Relaxed structures from a DFT study of the aqueous equilibrium [TaO(OH)3(H2O)2] + CH4N2O ⇌ [Ta(CH4N2O)(OH)5] + H2O; ligand, in any protonation state: urea

They can include metastable forms and fragments. Learned potentials proposed many of the starting structures.

A dissolved species (1 C, 9 H, 2 N, 6 O and 1 Ta atoms, singlet), relaxed in B3LYP-D4 in a continuum of water:
19
pbc="F F F"
Ta 0.123 0.97 1.122
N -1.562 -1.898 -1.793
C -0.594 -1.171 -1.211
N 0.685 -1.374 -1.55
O -0.917 -0.304 -0.336
H -2.526 -1.746 -1.515
H -1.357 -2.581 -2.515
H 0.941 -2.031 -2.28
H 1.375 -0.726 -1.157
O 0.926 -0.673 1.836
O -0.459 2.517 0.071
O -1.598 0.744 2.041
O 1.698 0.865 -0.145
O 0.866 2.104 2.519
H 1.728 -1.098 1.503
H -0.073 2.935 -0.711
H -2.344 0.23 1.7
H 1.756 1.52 -0.855
H 1.331 1.718 3.276

A dissolved species (1 C, 7 H, 2 N, 5 O and 1 Ta atoms, singlet), relaxed in B3LYP-D4 in a continuum of water:
16
pbc="F F F"
Ta 1.353 -0.18 -0.983
N -1.912 -0.096 1.954
C -1.27 0.208 0.816
N -1.833 1.04 -0.066
O -0.122 -0.309 0.6
H -1.472 -0.727 2.615
H -2.827 0.289 2.169
H -1.319 1.235 -0.928
H -2.749 1.447 0.093
O 0.885 -2.085 -1.175
O 0.325 0.868 -1.982
O 2.324 0.839 0.397
O 2.921 -0.336 -2.127
H 0.113 -2.457 -0.725
H 1.883 1.119 1.212
H 3.7 -0.855 -1.87

A dissolved species (1 C, 9 H, 2 N, 6 O and 1 Ta atoms, singlet), relaxed in B3LYP-D4 in a continuum of water:
19
pbc="F F F"
Ta -1.318 -0.611 -0.26
N 1.897 0.238 1.107
C 1.657 0.679 -0.133
N 2.632 1.297 -0.821
O 0.52 0.519 -0.686
H 2.788 0.405 1.565
H 1.096 -0.127 1.632
H 3.548 1.464 -0.416
H 2.447 1.603 -1.771
O -1.38 -0.585 -2.223
O -0.204 -2.216 -0.106
O -2.952 -1.657 -0.092
O -2.23 1.119 -0.086
O -0.816 -0.388 1.684
H -1.085 0.419 2.144
H 0.29 -2.507 0.673
H -0.747 -0.122 -2.789
H -3.817 -1.22 -0.109
H -2.326 1.692 0.687

A dissolved species (1 C, 9 H, 2 N, 6 O and 1 Ta atoms, singlet), relaxed in B3LYP-D4 in a continuum of water:
19
pbc="F F F"
Ta 0.566 0.618 -1.239
N 0.158 -1.009 1.942
C -0.972 -0.665 1.313
N -2.161 -1.011 1.835
O -0.946 -0.018 0.216
H 1.036 -0.65 1.554
H 0.14 -1.482 2.84
H -3.009 -0.753 1.341
H -2.233 -1.508 2.717
O 0.021 2.381 -0.59
O 0.769 -1.312 -1.481
O 1.931 0.464 0.242
O -0.872 0.707 -2.606
O 1.909 1.204 -2.517
H -0.571 2.561 0.154
H 0.312 -2.028 -1.019
H 2.153 1.274 0.724
H -1.069 -0.057 -3.167
H 2.839 1.284 -2.26

A dissolved species with 12 outer waters (1 C, 33 H, 2 N, 18 O and 1 Ta atoms, singlet), relaxed in B3LYP-D4 in a continuum of water:
55
pbc="F F F"
Ta -0.857 -1.115 -0.241
N 2.497 -0.725 1.182
C 2.322 -0.303 -0.09
N 3.352 0.251 -0.75
O 1.21 -0.433 -0.678
H 3.335 -0.462 1.692
H 1.643 -0.894 1.715
H 4.278 0.295 -0.336
H 3.226 0.471 -1.742
O -0.98 -1.204 -2.234
O -0.06 -2.843 -0.06
O -2.631 -1.681 0.145
O -1.27 0.866 -0.593
O -0.426 -0.504 1.609
H -0.239 0.445 1.77
H 0.869 -3.2 -0.033
H -1.278 -0.423 -2.722
H -3.471 -1.134 0.204
H -1.077 1.468 0.153
O 3.337 -2.98 -2.435
H 2.582 -2.518 -2.89
H 4.016 -2.296 -2.33
O -0.073 2.239 1.586
H -0.376 2.961 2.154
H 0.646 2.61 1.014
O 1.794 3.105 -0.214
H 2.55 2.495 -0.218
H 1.283 2.862 -1.023
O 0.256 2.214 -2.337
H -0.299 2.832 -2.834
H -0.364 1.675 -1.768
O 1.324 -1.682 -3.714
H 0.508 -1.592 -3.167
H 1.702 -0.773 -3.719
O -2.361 -0.863 3.517
H -1.656 -0.786 2.828
H -1.92 -0.619 4.36
O 2.365 0.883 -3.461
H 1.591 1.405 -3.136
H 2.711 1.37 -4.224
O 2.485 -3.683 0.05
H 2.81 -2.975 0.632
H 2.827 -3.437 -0.849
O -4.278 0.898 2.777
H -3.554 0.288 3.084
H -3.864 1.772 2.723
O -3.675 1.503 -1.639
H -3.802 2.458 -1.534
H -2.766 1.319 -1.279
O -1.144 -0.157 5.94
H -0.428 -0.767 6.178
H -0.713 0.71 5.886
O -4.789 -0.151 0.282
H -4.652 0.289 1.158
H -4.514 0.517 -0.39

A dissolved species with 12 outer waters (1 C, 33 H, 2 N, 18 O and 1 Ta atoms, singlet), relaxed in B3LYP-D4 in a continuum of water:
55
pbc="F F F"
Ta -0.701 -1.407 0.174
N 2.241 -0.212 1.924
C 2.017 0.334 0.724
N 2.967 1.093 0.162
O 0.911 0.145 0.108
H 3.119 -0.036 2.409
H 1.474 -0.73 2.351
H 3.834 1.268 0.668
H 2.82 1.484 -0.768
O -0.555 -1.187 -1.756
O 0.763 -2.743 0.262
O -2.105 -2.705 0.118
O -1.919 0.124 0.457
O -0.407 -1.324 2.19
H -0.757 -0.546 2.662
H 1.064 -3.108 1.118
H 0.237 -0.863 -2.265
H -3.078 -2.484 0.109
H -1.9 0.619 1.308
O 2.968 -2.19 -1.29
H 2.195 -2.394 -0.704
H 3.591 -1.715 -0.72
O -4.712 -2.109 0.012
H -4.84 -1.891 -0.949
H -4.871 -1.276 0.482
O 4.966 0.896 2.372
H 5.172 1.598 3.009
H 5.777 0.366 2.322
O 1.027 -3.438 3.036
H 0.464 -2.63 2.921
H 1.834 -3.121 3.469
O -1.397 1.296 2.877
H -2.075 1.684 3.449
H -0.838 2.052 2.56
O 2.152 2.168 -2.548
H 2.375 2.823 -3.226
H 1.327 2.489 -2.111
O -2.626 1.912 -1.408
H -3.383 2.443 -1.121
H -2.468 1.245 -0.685
O 0.022 2.566 -0.88
H 0.248 1.651 -0.594
H -0.921 2.506 -1.155
O -4.905 -1.634 -2.651
H -4.1 -1.097 -2.887
H -5.66 -1.096 -2.931
O -2.672 -0.203 -3.223
H -2.775 0.634 -2.717
H -1.927 -0.646 -2.75
O 1.676 -0.517 -3.097
H 2.249 -1.037 -2.485
H 1.898 0.429 -2.937
O 0.189 3.24 1.805
H -0.085 4.154 1.976
H 0.101 3.119 0.828
